Relaxed structures from a DFT study of Cr at the coincidence interface of Cu(111) with Al-terminated α-Al2O3(0001)

They can include metastable forms and reference structures, such as a clean host or a free molecule. Learned potentials proposed many of the starting structures, and made any amorphous part.

A slab (Al32CrCu95O48, net moment 5.1 μB), relaxed in r2SCAN with the first 29 atoms held:
176
Lattice="8.8491 2.1896 0 -6.3208 6.5688 0 0 0 36.88" pbc="T T F"
O 0.33 1.472 13.375
O -2.054 2.278 13.415
O 4.767 2.576 13.393
O 2.378 3.343 13.393
O -0.175 3.919 13.4
O -2.837 4.761 13.4
O 4.237 5.027 13.393
O -5.208 5.547 13.375
O 1.584 5.838 13.415
O -0.777 6.645 13.4
O -3.318 7.209 13.415
O 1.09 8.306 13.375
Al 1.89 1.812 13.943
Al 6.336 2.918 13.943
Al -1.263 5.108 13.944
Al 3.155 6.215 13.943
Cu -2.489 2.88 16.008
Cu 0.013 2.957 16.011
Cu -3.764 5.079 16.011
Cu 1.28 5.161 16.008
Cu -2.579 7.284 16.008
Cu -0.038 7.289 16.011
Cu 1.235 0.764 16.216
Cu 2.517 2.939 16.158
Cu 5.047 2.898 16.158
Cu 7.571 2.875 16.216
Cu 3.818 5.109 16.158
Cu 2.575 7.307 16.216
Cu -1.263 5.108 16.338
Cr 0.641 6.902 5.362
Al 1.298 4.329 6.238
Al 4.368 1.096 6.293
Al -3.155 3.299 6.454
O 3.334 2.321 6.727
O -1.554 3.674 6.714
O 5.192 3.926 6.732
O 0.213 5.589 6.735
O -1.1 1.168 6.798
O 0.781 2.843 6.762
O -4.272 4.487 6.755
O 2.832 4.734 6.769
O -2.343 6.112 6.751
O -4.718 6.932 6.789
O 2.01 7.241 6.814
O -0.338 7.992 6.757
Al 0.042 0.039 7.388
Al 1.929 1.847 7.684
Al 6.299 2.955 7.699
Al -1.268 5.109 7.726
Al 3.169 6.173 7.704
Al -0.652 2.584 7.9
Al -3.753 5.866 7.912
Al 3.788 3.651 7.954
Al 0.637 6.904 8.122
O 0.462 1.41 8.873
O 7.375 1.902 8.919
O 4.959 2.574 8.945
O -0.275 4.089 8.934
O -2.657 4.782 8.95
O 3.492 7.662 8.851
O 2.895 0.807 8.975
O 2.292 3.175 8.967
O 6.707 4.307 8.962
O 4.139 5.193 8.965
O 1.791 5.85 9.003
O -0.863 6.472 8.976
Al 4.429 1.101 9.899
Al -3.163 3.305 9.891
Al 1.254 4.347 9.895
Al 0.008 0.01 10.007
Al 1.941 1.825 10.32
Al 6.302 2.958 10.33
Al -1.268 5.107 10.338
Al 3.147 6.159 10.347
O -0.986 1.037 11.187
O 3.469 2.134 11.194
O 0.846 2.992 11.158
O -1.781 3.614 11.189
O 5.267 4.129 11.19
O -4.146 4.341 11.161
O 2.642 4.682 11.199
O 0.29 5.405 11.188
O -2.299 6.305 11.193
O -4.928 6.907 11.182
O 2.129 7.387 11.184
O -0.49 7.995 11.161
Al -0.637 2.558 12.243
Al -3.783 5.843 12.245
Al 0.632 6.926 12.244
Al 3.794 3.647 12.26
Al 0.001 0 12.499
Al 4.435 1.101 12.478
Al 1.266 4.367 12.477
Al 5.68 5.478 12.477
Cu -3.776 6.538 18.149
Cu -1.249 2.211 18.15
Cu 1.247 2.202 18.196
Cu 3.779 2.179 18.163
Cu 6.316 2.161 18.197
Cu -2.557 4.338 18.191
Cu 0.047 4.368 18.192
Cu 2.532 4.389 18.164
Cu 5.069 4.364 18.165
Cu -1.28 6.606 18.194
Cu 1.236 6.562 18.15
Cu 3.816 6.571 18.197
Cu 2.529 8.754 18.236
Cu 2.522 1.439 20.218
Cu -1.262 3.642 20.232
Cu 1.275 3.639 20.25
Cu 3.791 3.637 20.231
Cu 6.329 3.638 20.22
Cu -2.53 5.821 20.232
Cu -0.008 5.829 20.234
Cu 2.521 5.834 20.22
Cu 5.05 5.815 20.249
Cu -0.004 1.455 20.254
Cu 5.046 1.458 20.251
Cu -5.052 5.825 20.254
Cu 1.258 8.011 20.253
Cu 1.259 0.716 22.31
Cu -2.53 2.902 22.298
Cu -0.005 2.911 22.302
Cu 2.526 2.898 22.299
Cu 5.054 2.91 22.3
Cu 7.577 2.905 22.31
Cu -3.794 5.09 22.304
Cu -1.271 5.094 22.31
Cu 1.257 5.1 22.3
Cu 3.78 5.095 22.298
Cu -2.539 7.279 22.299
Cu -0.012 7.281 22.303
Cu 2.522 7.281 22.309
Cu -1.268 2.174 24.371
Cu 1.251 2.175 24.367
Cu 3.786 2.171 24.358
Cu 6.309 2.167 24.367
Cu -2.537 4.357 24.373
Cu -0.008 4.364 24.373
Cu 2.516 4.358 24.359
Cu 5.044 4.366 24.359
Cu -3.805 6.544 24.372
Cu -1.28 6.551 24.373
Cu 1.249 6.556 24.372
Cu 3.786 6.552 24.368
Cu 2.518 8.74 24.375
Cu -0.009 1.432 26.446
Cu 2.516 1.435 26.407
Cu 5.047 1.429 26.433
Cu -1.27 3.62 26.435
Cu 1.246 3.622 26.433
Cu 3.78 3.623 26.419
Cu 6.307 3.623 26.407
Cu -5.074 5.811 26.446
Cu -2.548 5.808 26.433
Cu -0.014 5.822 26.433
Cu 2.516 5.813 26.408
Cu 5.046 5.818 26.434
Cu 1.252 8.007 26.446
Cu 1.239 0.693 28.504
Cu 5.051 2.846 28.456
Cu -2.525 2.92 28.473
Cu -0.032 2.879 28.524
Cu 2.474 2.906 28.458
Cu 7.585 2.883 28.504
Cu -3.806 5.102 28.522
Cu -1.278 5.08 28.473
Cu 1.216 5.079 28.469
Cu 3.814 5.107 28.457
Cu -2.524 7.24 28.471
Cu 0.007 7.259 28.523
Cu 2.515 7.282 28.506
Cu 2.596 1.492 30.346
Cu 6.213 3.658 30.346
Cu 2.524 5.699 30.345
Cu 3.781 3.617 30.387
